Relaxed structures from a DFT study of F on O's site next to a vacancy of O in HfO2 (Pca21)

They can include metastable forms and reference structures, such as a clean host or a free molecule. Learned potentials proposed many of the starting structures, and made any amorphous part.

A periodic cell (FHf48O94, charge +1), relaxed in HSE06:
143
Lattice="-5.245 -10.0681 5.0615 -5.245 5.0341 -10.1229 5.245 -5.0341 -10.1229" pbc="T T T"
Hf -0.095 -1.127 -17.645
O -1.415 -4.856 -16.434
O -0.728 -2.151 -15.929
Hf -2.443 -6.227 -15.159
Hf 0.161 -3.852 -15.184
Hf -2.467 -1.169 -15.217
O -1.225 0.187 -13.998
O -3.835 -5.22 -13.921
O -1.211 -4.845 -13.916
O -3.848 -0.187 -13.92
O -4.527 -7.894 -13.37
O -1.905 -7.201 -13.368
O -4.539 -2.863 -13.374
O 0.712 -2.849 -13.389
O -1.907 -2.171 -13.372
Hf -0.167 -6.204 -12.653
Hf 2.445 -3.846 -12.665
Hf -0.179 -1.163 -12.67
Hf -2.803 1.176 -12.663
Hf -2.776 -8.875 -12.641
Hf -5.415 -6.206 -12.649
Hf -2.787 -3.849 -12.647
O -4.063 -10.207 -11.369
O -1.42 -9.885 -11.378
O -4.028 -5.223 -11.385
O 1.227 -5.219 -11.394
O -1.394 -4.836 -11.385
O 3.835 -4.82 -11.381
O -4.028 -0.187 -11.39
O -1.406 0.193 -11.421
O -5.963 -7.229 -10.864
O -3.308 -7.878 -10.833
O -0.694 -7.202 -10.846
O -3.326 -2.861 -10.839
O 1.915 -2.868 -10.845
O -5.95 -2.168 -10.832
O -0.7 -2.161 -10.841
O -3.341 2.175 -10.843
Hf 2.754 -6.151 -10.207
Hf -2.446 -11.24 -10.107
Hf 0.165 -8.889 -10.116
Hf -5.049 -8.841 -10.075
Hf -2.438 -6.191 -10.113
Hf -5.071 -3.86 -10.115
Hf 0.168 -3.835 -10.104
Hf -2.453 -1.166 -10.129
Hf -5.081 1.178 -10.124
O -3.83 -5.22 -8.85
O 1.437 -5.246 -8.859
O -1.199 -4.851 -8.851
O -6.461 -4.846 -8.854
O -3.856 -0.183 -8.862
O -1.225 0.189 -8.87
O -3.828 -10.248 -8.848
O -1.212 -9.878 -8.848
O 4.033 -4.915 -8.794
O -6.501 0.216 -8.844
O -1.919 -12.239 -8.319
O -4.531 -7.889 -8.278
O 0.751 -7.905 -8.313
F 3.3 -7.258 -8.319
O -7.15 -7.21 -8.311
O -1.895 -7.214 -8.311
O -4.541 -2.862 -8.302
O 0.711 -2.885 -8.288
O -7.17 -2.163 -8.303
O -1.915 -2.173 -8.318
O -4.598 2.174 -8.302
Hf -0.19 -11.272 -7.589
Hf -2.78 -8.896 -7.568
Hf -5.418 -6.194 -7.571
Hf -0.166 -6.219 -7.585
Hf -8.04 -3.862 -7.583
Hf -2.787 -3.856 -7.581
Hf 2.486 -3.894 -7.57
Hf -5.418 -1.177 -7.588
Hf -0.173 -1.179 -7.592
Hf -2.808 1.174 -7.591
Hf 2.382 -9.027 -7.55
O -4.03 -10.26 -6.324
O 1.215 -10.28 -6.328
O -1.401 -9.89 -6.316
O -9.281 -5.221 -6.309
O -4.023 -5.221 -6.317
O 1.236 -5.234 -6.328
O -6.653 -4.845 -6.32
O -1.394 -4.85 -6.327
O -4.04 -0.177 -6.325
O -1.418 0.191 -6.331
O -0.705 -12.251 -5.777
O -3.32 -7.901 -5.763
O 1.91 -7.915 -5.81
O -5.951 -7.202 -5.767
O -0.701 -7.208 -5.779
O -8.576 -2.871 -5.766
O -3.32 -2.862 -5.774
O 1.952 -2.899 -5.761
O -5.946 -2.174 -5.777
O -0.697 -2.167 -5.772
O -3.355 2.206 -5.803
Hf -5.073 -8.896 -5.059
Hf -7.695 -6.211 -5.051
Hf 0.175 -3.863 -5.061
Hf -2.45 -1.175 -5.052
Hf 0.179 -13.925 -5.034
Hf -2.454 -11.252 -5.049
Hf 0.164 -8.89 -5.04
Hf -2.45 -6.207 -5.05
Hf -5.068 -3.862 -5.049
O -3.842 -10.267 -3.789
O -1.22 -9.887 -3.788
O -9.06 -5.211 -3.774
O -3.835 -5.225 -3.787
O -6.45 -4.844 -3.785
O -1.218 -4.839 -3.794
O -3.84 -0.176 -3.802
O -1.215 0.189 -3.791
O -1.9 -12.272 -3.262
O -4.545 -7.904 -3.242
O -7.177 -7.203 -3.24
O -1.915 -7.207 -3.242
O -4.533 -2.857 -3.247
O 0.698 -2.858 -3.246
O -1.923 -2.155 -3.225
Hf -2.796 -8.897 -2.524
Hf -5.416 -6.216 -2.52
Hf -0.167 -6.204 -2.528
Hf -2.791 -3.86 -2.525
Hf -0.164 -1.173 -2.52
O -4.03 -10.269 -1.259
O -1.407 -9.888 -1.26
O -4.033 -5.21 -1.258
O -1.404 -4.843 -1.261
O -3.332 -7.901 -0.717
O -5.952 -7.207 -0.706
O -3.321 -2.851 -0.705
O -0.729 -2.152 -0.682
Hf -2.456 -11.247 0.009
Hf -5.075 -8.902 0.004
Hf -2.449 -6.218 -0.005
O -3.837 -10.266 1.275
O -3.871 -5.271 1.269
O -4.546 -7.917 1.822

A periodic cell (FHf48O94, net moment 1 μB), relaxed in HSE06:
143
Lattice="-5.245 -10.0681 5.0615 -5.245 5.0341 -10.1229 5.245 -5.0341 -10.1229" pbc="T T T"
Hf -0.19 -1.092 -17.585
O -1.416 -4.856 -16.432
O -0.711 -2.152 -15.885
Hf -2.459 -1.149 -15.257
Hf -2.445 -6.23 -15.155
Hf 0.166 -3.86 -15.173
O -1.233 0.195 -13.994
O -3.83 -5.215 -13.921
O -1.207 -4.852 -13.912
O -3.856 -0.189 -13.918
O -4.515 -7.883 -13.378
O -1.899 -7.208 -13.37
O -4.543 -2.864 -13.368
O 0.708 -2.859 -13.374
O -1.903 -2.176 -13.368
Hf 2.443 -3.844 -12.669
Hf -0.188 -1.162 -12.677
Hf -2.804 1.168 -12.669
Hf -2.776 -8.891 -12.65
Hf -5.419 -6.216 -12.64
Hf -0.168 -6.207 -12.648
Hf -2.784 -3.843 -12.646
O -4.004 -10.246 -11.366
O -1.396 -9.875 -11.381
O -4.022 -5.219 -11.385
O 1.227 -5.216 -11.394
O -1.396 -4.84 -11.383
O 3.837 -4.822 -11.401
O -4.029 -0.18 -11.382
O -1.408 0.192 -11.421
O -3.306 -7.883 -10.845
O -5.928 -7.171 -10.809
O -0.693 -7.2 -10.839
O -3.327 -2.858 -10.835
O 1.923 -2.873 -10.843
O -5.947 -2.168 -10.831
O -0.698 -2.161 -10.833
O -3.335 2.173 -10.833
Hf 2.757 -6.148 -10.216
Hf -2.443 -11.235 -10.118
Hf -5.048 -8.867 -10.121
Hf 0.168 -8.893 -10.118
Hf -2.442 -6.195 -10.116
Hf -5.072 -3.866 -10.117
Hf 0.18 -3.831 -10.089
Hf -2.453 -1.163 -10.125
Hf -5.078 1.199 -10.104
O -3.837 -10.257 -8.851
O 1.431 -5.275 -8.856
O -3.831 -5.223 -8.851
O -3.852 -0.183 -8.855
O -1.222 0.188 -8.873
O -1.217 -9.879 -8.85
O -1.203 -4.852 -8.85
O 4.023 -4.904 -8.84
O -6.461 -4.841 -8.848
O -6.495 0.195 -8.844
F 3.318 -7.334 -8.428
O -1.922 -12.237 -8.314
O -4.542 -7.899 -8.262
O 0.741 -7.915 -8.307
O -7.167 -7.197 -8.286
O -1.901 -7.216 -8.308
O -4.541 -2.864 -8.303
O 0.721 -2.886 -8.29
O -7.17 -2.168 -8.303
O -1.915 -2.176 -8.316
O -4.597 2.186 -8.288
Hf -0.195 -11.274 -7.587
Hf -2.794 -8.901 -7.57
Hf -5.421 -6.209 -7.572
Hf -0.165 -6.219 -7.587
Hf -8.04 -3.866 -7.586
Hf -2.789 -3.861 -7.584
Hf -5.417 -1.18 -7.589
Hf -0.164 -1.187 -7.602
Hf -2.822 1.192 -7.587
Hf 2.379 -9.027 -7.548
Hf 2.53 -3.959 -7.528
O -4.033 -10.264 -6.324
O 1.213 -10.284 -6.327
O -1.405 -9.894 -6.312
O -9.282 -5.225 -6.32
O -4.028 -5.223 -6.319
O 1.2 -5.209 -6.313
O -1.407 -4.852 -6.325
O -6.658 -4.844 -6.315
O -4.04 -0.185 -6.323
O -1.414 0.192 -6.34
O -0.701 -12.252 -5.776
O -3.318 -7.904 -5.759
O 1.906 -7.917 -5.815
O -5.948 -7.2 -5.755
O -0.701 -7.208 -5.775
O -8.571 -2.869 -5.776
O -3.32 -2.863 -5.777
O -5.944 -2.175 -5.777
O -0.694 -2.163 -5.778
O -3.335 2.177 -5.77
O 1.97 -2.91 -5.73
Hf -5.073 -8.9 -5.062
Hf -2.45 -6.21 -5.051
Hf -5.07 -3.863 -5.053
Hf 0.169 -3.855 -5.053
Hf -2.449 -1.169 -5.065
Hf 0.184 -13.935 -5.035
Hf -2.446 -11.267 -5.031
Hf 0.166 -8.891 -5.039
Hf -7.704 -6.208 -5.045
O -3.838 -10.264 -3.792
O -1.216 -9.888 -3.783
O -9.061 -5.188 -3.791
O -3.833 -5.225 -3.788
O -6.446 -4.847 -3.786
O -1.221 -4.839 -3.792
O -3.839 -0.184 -3.8
O -1.219 0.191 -3.804
O -1.891 -12.276 -3.244
O -4.544 -7.905 -3.242
O -7.174 -7.196 -3.231
O -1.913 -7.205 -3.24
O -4.534 -2.86 -3.249
O 0.696 -2.859 -3.24
O -1.923 -2.158 -3.243
Hf -2.792 -8.898 -2.526
Hf -5.409 -6.215 -2.522
Hf -0.16 -6.198 -2.527
Hf -2.788 -3.858 -2.526
Hf -0.167 -1.17 -2.531
O -4.026 -10.273 -1.265
O -1.408 -9.873 -1.259
O -4.024 -5.216 -1.259
O -1.404 -4.841 -1.26
O -3.33 -7.902 -0.718
O -5.947 -7.204 -0.709
O -3.33 -2.849 -0.721
O -0.729 -2.155 -0.714
Hf -2.447 -11.252 0.012
Hf -5.075 -8.905 -0.005
Hf -2.443 -6.219 -0.006
O -3.84 -10.263 1.267
O -3.869 -5.271 1.268
O -4.549 -7.918 1.818

A periodic cell (FHf48O94, charge -1), relaxed in HSE06:
143
Lattice="-5.245 -10.0681 5.0615 -5.245 5.0341 -10.1229 5.245 -5.0341 -10.1229" pbc="T T T"
Hf -0.14 -1.108 -17.814
O -1.396 0.138 -16.473
O -1.374 -4.854 -16.431
F -0.724 -2.355 -16.103
O -3.276 -2.845 -15.872
Hf -2.451 -6.208 -15.17
Hf 0.244 -3.984 -15.137
Hf -2.338 -1.06 -14.997
O -3.822 -5.22 -13.905
O -1.202 -4.859 -13.896
O -3.896 -0.199 -13.902
O -4.545 -7.898 -13.389
O -1.928 -7.216 -13.353
O 0.724 -2.891 -13.404
O -4.544 -2.868 -13.336
O -1.92 -2.163 -13.314
Hf -0.162 -1.138 -12.767
Hf -2.817 1.177 -12.691
Hf -2.819 -8.885 -12.603
Hf -5.44 -6.241 -12.618
Hf -0.183 -6.236 -12.618
Hf -2.8 -3.869 -12.62
Hf 2.454 -3.845 -12.644
O -1.377 0.199 -11.463
O -4.044 -10.333 -11.393
O -1.413 -9.885 -11.376
O -4.045 -5.228 -11.379
O 1.209 -5.219 -11.398
O -1.427 -4.874 -11.375
O 3.843 -4.842 -11.402
O -4.023 -0.19 -11.384
O -3.348 -7.926 -10.826
O -5.987 -7.245 -10.838
O -0.709 -7.221 -10.824
O -3.339 -2.872 -10.817
O 1.927 -2.867 -10.843
O -5.953 -2.165 -10.821
O -0.729 -2.189 -10.827
O -3.313 2.165 -10.777
Hf -2.427 -1.17 -10.156
Hf -2.462 -11.25 -10.119
Hf 0.178 -8.903 -10.103
Hf -2.481 -6.245 -10.112
Hf 2.789 -6.203 -10.134
Hf -5.084 -3.864 -10.114
Hf 0.158 -3.844 -10.123
Hf -5.062 1.178 -10.113
Hf -5.197 -9.06 -10.011
O -1.198 -9.885 -8.855
O -3.849 -5.242 -8.851
O 1.414 -5.227 -8.865
O -6.462 -4.836 -8.852
O 4.029 -4.818 -8.89
O -3.837 -0.193 -8.855
O -1.218 0.193 -8.892
O -3.784 -10.223 -8.831
O -1.218 -4.84 -8.85
O -6.45 0.19 -8.846
O -1.91 -12.235 -8.305
O 0.71 -7.888 -8.296
O -1.93 -7.196 -8.298
O 3.347 -7.189 -8.337
O -4.548 -2.88 -8.293
O 0.698 -2.858 -8.325
O -7.161 -2.17 -8.301
O -1.931 -2.158 -8.302
O -4.542 2.178 -8.301
O -4.602 -7.955 -8.23
O -7.201 -7.141 -8.247
Hf -0.154 -11.227 -7.587
Hf -2.776 -8.886 -7.568
Hf -5.421 -6.222 -7.578
Hf -0.16 -6.189 -7.576
Hf -8.032 -3.872 -7.599
Hf -2.795 -3.862 -7.596
Hf 2.434 -3.867 -7.577
Hf -5.418 -1.183 -7.595
Hf -0.169 -1.168 -7.608
Hf -2.794 1.172 -7.603
Hf 2.463 -8.846 -7.543
O -3.993 -10.259 -6.329
O 1.237 -10.253 -6.313
O -1.377 -9.864 -6.323
O -9.268 -5.218 -6.334
O -4.031 -5.227 -6.321
O 1.179 -5.161 -6.35
O -6.648 -4.832 -6.318
O -1.424 -4.844 -6.321
O -3.997 -0.233 -6.327
O -1.401 0.194 -6.345
O -0.703 -12.231 -5.793
O -3.315 -7.896 -5.756
O -0.695 -7.19 -5.764
O -8.566 -2.855 -5.788
O -3.322 -2.882 -5.764
O 1.886 -2.844 -5.801
O -5.941 -2.168 -5.761
O -0.709 -2.171 -5.798
O -3.354 2.144 -5.768
O -5.937 -7.186 -5.741
Hf 0.179 -13.902 -5.085
Hf -2.449 -11.227 -5.067
Hf -5.065 -8.909 -5.093
Hf -7.683 -6.212 -5.055
Hf -2.455 -6.204 -5.051
Hf -5.081 -3.87 -5.053
Hf 0.158 -3.867 -5.068
Hf -2.424 -1.199 -5.074
Hf 0.215 -8.864 -5.04
O -3.842 -10.255 -3.802
O -1.209 -9.881 -3.789
O -9.095 -5.216 -3.807
O -3.845 -5.229 -3.787
O -6.463 -4.849 -3.784
O -1.237 -4.834 -3.789
O -3.834 -0.221 -3.803
O -1.218 0.188 -3.81
O -1.932 -12.24 -3.254
O 0.691 -2.847 -3.268
O -4.548 -7.906 -3.244
O -7.174 -7.195 -3.223
O -1.922 -7.2 -3.236
O -4.547 -2.875 -3.235
O -1.921 -2.169 -3.247
Hf -2.795 -8.898 -2.529
Hf -5.419 -6.216 -2.524
Hf -0.183 -6.203 -2.519
Hf -2.797 -3.861 -2.527
Hf -0.167 -1.166 -2.535
O -4.033 -10.252 -1.274
O -1.415 -9.882 -1.253
O -4.031 -5.224 -1.254
O -1.409 -4.84 -1.257
O -3.327 -7.888 -0.716
O -5.962 -7.208 -0.712
O -3.33 -2.856 -0.723
O -0.695 -2.162 -0.72
Hf -2.437 -11.271 0.01
Hf -5.067 -8.895 -0.003
Hf -2.451 -6.199 0.018
O -3.847 -10.248 1.257
O -3.821 -5.204 1.284
O -4.534 -7.89 1.81

A periodic cell (FHf48O94, charge +1), relaxed in DD-r2SCAN (21.2% exact exchange):
143
Lattice="-5.2256 -10.0338 5.043 -5.2256 5.0169 -10.086 5.2256 -5.0169 -10.086" pbc="T T T"
Hf -0.099 -1.124 -17.585
O -1.403 -4.833 -16.379
O -0.723 -2.138 -15.864
Hf -2.46 -1.162 -15.163
Hf -2.437 -6.203 -15.107
Hf 0.158 -3.841 -15.132
O -3.83 -5.207 -13.874
O -1.216 -4.821 -13.869
O -3.843 -0.19 -13.873
O -1.229 0.194 -13.95
O -4.518 -7.873 -13.313
O -1.907 -7.168 -13.31
O -4.529 -2.859 -13.317
O 0.701 -2.846 -13.332
O -1.907 -2.155 -13.314
Hf -2.767 -8.847 -12.598
Hf -5.396 -6.181 -12.607
Hf -0.168 -6.18 -12.61
Hf -2.778 -3.837 -12.604
Hf 2.435 -3.835 -12.622
Hf -0.177 -1.157 -12.626
Hf -2.792 1.17 -12.62
O 1.227 -5.205 -11.357
O -4.006 -0.191 -11.352
O -1.394 0.2 -11.383
O -4.044 -10.177 -11.331
O -1.409 -9.845 -11.34
O -4.007 -5.21 -11.347
O -1.383 -4.813 -11.347
O 3.826 -4.798 -11.342
O -3.291 -7.858 -10.785
O -5.936 -7.195 -10.816
O -0.686 -7.169 -10.798
O -3.309 -2.858 -10.79
O 1.912 -2.864 -10.797
O -5.923 -2.153 -10.784
O -0.693 -2.145 -10.792
O -3.323 2.161 -10.794
Hf 2.744 -6.131 -10.17
Hf -2.44 -11.199 -10.074
Hf 0.163 -8.86 -10.082
Hf -2.431 -6.167 -10.08
Hf -5.054 -3.848 -10.081
Hf 0.166 -3.824 -10.07
Hf -2.446 -1.16 -10.095
Hf -5.064 1.173 -10.09
Hf -5.032 -8.813 -10.042
O -3.823 -10.218 -8.819
O -1.216 -9.837 -8.819
O -3.825 -5.207 -8.822
O 1.424 -5.234 -8.829
O 4.01 -4.894 -8.765
O -6.446 -4.822 -8.825
O -1.204 -4.827 -8.822
O -3.85 -0.187 -8.833
O -6.485 0.222 -8.817
O -1.23 0.195 -8.841
O -1.92 -12.189 -8.28
O 0.742 -7.881 -8.275
O -7.132 -7.177 -8.271
O -1.896 -7.181 -8.272
F 3.285 -7.225 -8.282
O -4.532 -2.859 -8.263
O -1.916 -2.157 -8.278
O -7.151 -2.146 -8.264
O -4.589 2.159 -8.262
O -4.522 -7.869 -8.24
O 0.701 -2.881 -8.248
Hf -0.19 -11.23 -7.564
Hf -0.166 -6.194 -7.56
Hf -8.011 -3.849 -7.559
Hf -2.778 -3.844 -7.557
Hf -5.398 -1.171 -7.563
Hf -0.173 -1.173 -7.567
Hf -2.798 1.169 -7.567
Hf 2.374 -8.995 -7.528
Hf -2.77 -8.866 -7.544
Hf -5.398 -6.171 -7.547
Hf 2.475 -3.881 -7.543
O 1.217 -10.25 -6.309
O -4.008 -10.23 -6.305
O -1.389 -9.85 -6.296
O -9.241 -5.208 -6.29
O -4.003 -5.208 -6.298
O 1.234 -5.218 -6.309
O -6.623 -4.822 -6.3
O -1.384 -4.826 -6.307
O -4.018 -0.182 -6.305
O -1.407 0.198 -6.312
O 1.907 -7.892 -5.784
O -3.338 2.191 -5.773
O -0.698 -12.201 -5.747
O -3.303 -7.881 -5.733
O -5.924 -7.169 -5.737
O -0.695 -7.175 -5.749
O -8.54 -2.868 -5.737
O -3.303 -2.859 -5.744
O 1.948 -2.894 -5.73
O -5.92 -2.159 -5.746
O -0.691 -2.151 -5.742
Hf 0.176 -13.879 -5.019
Hf -2.448 -11.21 -5.033
Hf -5.056 -8.867 -5.044
Hf 0.161 -8.861 -5.026
Hf -7.668 -6.187 -5.036
Hf -2.444 -6.183 -5.035
Hf -5.052 -3.85 -5.034
Hf 0.171 -3.85 -5.045
Hf -2.444 -1.167 -5.037
O -3.837 -10.237 -3.779
O -1.225 -9.846 -3.778
O -9.035 -5.198 -3.764
O -3.83 -5.212 -3.777
O -6.436 -4.821 -3.775
O -1.223 -4.816 -3.783
O -3.835 -0.18 -3.791
O -1.22 0.195 -3.78
O -1.901 -12.222 -3.241
O -4.536 -7.884 -3.221
O -7.158 -7.171 -3.219
O -1.915 -7.174 -3.222
O -4.524 -2.853 -3.226
O 0.687 -2.855 -3.224
O -1.924 -2.139 -3.203
Hf -2.786 -8.868 -2.518
Hf -5.397 -6.192 -2.514
Hf -0.167 -6.18 -2.522
Hf -2.782 -3.847 -2.519
Hf -0.164 -1.166 -2.513
O -4.009 -10.239 -1.258
O -1.396 -9.847 -1.259
O -4.013 -5.197 -1.257
O -1.393 -4.82 -1.261
O -3.315 -7.881 -0.705
O -5.926 -7.174 -0.695
O -3.303 -2.849 -0.692
O -0.721 -2.137 -0.67
Hf -2.449 -11.205 0.006
Hf -5.059 -8.872 0.001
Hf -2.443 -6.194 -0.008
O -3.832 -10.235 1.266
O -3.864 -5.255 1.261
O -4.537 -7.896 1.823

A periodic cell (FHf48O94, net moment 1 μB), relaxed in DD-r2SCAN (21.2% exact exchange):
143
Lattice="-5.2256 -10.0338 5.043 -5.2256 5.0169 -10.086 5.2256 -5.0169 -10.086" pbc="T T T"
Hf -0.196 -1.087 -17.522
O -1.405 -4.831 -16.377
O -0.705 -2.136 -15.816
Hf -2.456 -1.143 -15.202
Hf -2.44 -6.205 -15.103
Hf 0.162 -3.847 -15.121
O -3.826 -5.201 -13.874
O -1.213 -4.827 -13.865
O -3.851 -0.191 -13.871
O -1.238 0.203 -13.949
O -4.506 -7.86 -13.322
O -1.902 -7.174 -13.313
O -4.534 -2.859 -13.313
O 0.697 -2.855 -13.317
O -1.905 -2.158 -13.308
Hf -2.768 -8.862 -12.607
Hf -5.4 -6.19 -12.597
Hf -0.169 -6.182 -12.605
Hf -2.775 -3.83 -12.603
Hf 2.433 -3.832 -12.626
Hf -0.187 -1.154 -12.634
Hf -2.794 1.165 -12.626
O 1.226 -5.201 -11.357
O 3.828 -4.798 -11.362
O -1.396 0.2 -11.383
O -3.984 -10.216 -11.329
O -1.385 -9.834 -11.344
O -4.002 -5.204 -11.348
O -1.386 -4.815 -11.344
O -4.009 -0.183 -11.344
O -3.289 -7.861 -10.798
O -0.686 -7.166 -10.79
O -5.901 -7.134 -10.76
O -3.311 -2.853 -10.786
O 1.92 -2.868 -10.795
O -5.92 -2.151 -10.782
O -0.691 -2.144 -10.784
O -3.318 2.16 -10.784
Hf 2.746 -6.126 -10.179
Hf -2.438 -11.193 -10.084
Hf 0.164 -8.862 -10.085
Hf -5.032 -8.837 -10.089
Hf -2.436 -6.171 -10.082
Hf -5.056 -3.853 -10.084
Hf 0.177 -3.819 -10.055
Hf -2.447 -1.155 -10.092
Hf -5.063 1.195 -10.07
O -3.832 -10.225 -8.823
O -1.221 -9.838 -8.821
O 1.418 -5.262 -8.825
O -3.827 -5.209 -8.823
O 3.999 -4.881 -8.811
O -6.447 -4.817 -8.82
O -1.208 -4.827 -8.82
O -3.848 -0.186 -8.827
O -6.48 0.202 -8.817
O -1.228 0.196 -8.844
F 3.303 -7.302 -8.393
O -1.924 -12.185 -8.274
O 0.732 -7.89 -8.269
O -1.902 -7.182 -8.27
O -4.533 -2.86 -8.263
O -7.152 -2.151 -8.264
O -1.917 -2.159 -8.276
O -4.534 -7.878 -8.222
O -7.149 -7.163 -8.248
O 0.712 -2.883 -8.249
O -4.588 2.173 -8.248
Hf -0.196 -11.231 -7.562
Hf -0.166 -6.193 -7.562
Hf -8.012 -3.852 -7.562
Hf -2.781 -3.848 -7.559
Hf -5.398 -1.172 -7.564
Hf -0.165 -1.18 -7.577
Hf -2.813 1.187 -7.564
Hf 2.371 -8.995 -7.527
Hf -2.785 -8.871 -7.546
Hf -5.403 -6.184 -7.548
Hf 2.518 -3.944 -7.5
O 1.214 -10.253 -6.308
O -4.012 -10.234 -6.305
O -1.394 -9.852 -6.293
O -9.242 -5.211 -6.301
O -4.009 -5.209 -6.299
O 1.194 -5.192 -6.293
O -6.628 -4.82 -6.296
O -1.399 -4.828 -6.305
O -4.019 -0.188 -6.304
O -1.403 0.199 -6.321
O 1.903 -7.893 -5.79
O -0.695 -12.201 -5.746
O -3.302 -7.883 -5.729
O -5.922 -7.166 -5.725
O -0.696 -7.175 -5.745
O -8.536 -2.864 -5.747
O -3.304 -2.858 -5.747
O 1.966 -2.904 -5.698
O -5.919 -2.158 -5.746
O -0.688 -2.146 -5.748
O -3.318 2.163 -5.74
Hf -2.444 -1.16 -5.05
Hf 0.18 -13.888 -5.02
Hf -2.441 -11.224 -5.017
Hf -5.058 -8.869 -5.047
Hf 0.162 -8.861 -5.025
Hf -7.679 -6.182 -5.029
Hf -2.444 -6.185 -5.035
Hf -5.055 -3.85 -5.037
Hf 0.164 -3.841 -5.037
O -3.834 -10.233 -3.782
O -1.221 -9.847 -3.774
O -9.039 -5.174 -3.78
O -3.829 -5.211 -3.778
O -6.432 -4.823 -3.776
O -1.226 -4.815 -3.782
O -3.835 -0.187 -3.79
O -1.225 0.199 -3.794
O -1.893 -12.225 -3.222
O -4.535 -7.884 -3.221
O -7.156 -7.162 -3.209
O -1.915 -7.171 -3.219
O -4.526 -2.856 -3.227
O 0.684 -2.854 -3.219
O -1.924 -2.141 -3.221
Hf -2.783 -8.868 -2.52
Hf -5.391 -6.19 -2.517
Hf -0.161 -6.173 -2.521
Hf -2.78 -3.844 -2.52
Hf -0.168 -1.162 -2.525
O -4.006 -10.242 -1.264
O -1.397 -9.83 -1.259
O -4.004 -5.202 -1.258
O -1.394 -4.817 -1.259
O -3.314 -7.881 -0.707
O -5.921 -7.17 -0.697
O -3.313 -2.845 -0.708
O -0.722 -2.139 -0.703
Hf -2.441 -11.208 0.008
Hf -5.059 -8.874 -0.009
Hf -2.437 -6.194 -0.01
O -3.836 -10.231 1.258
O -3.863 -5.255 1.259
O -4.541 -7.895 1.819
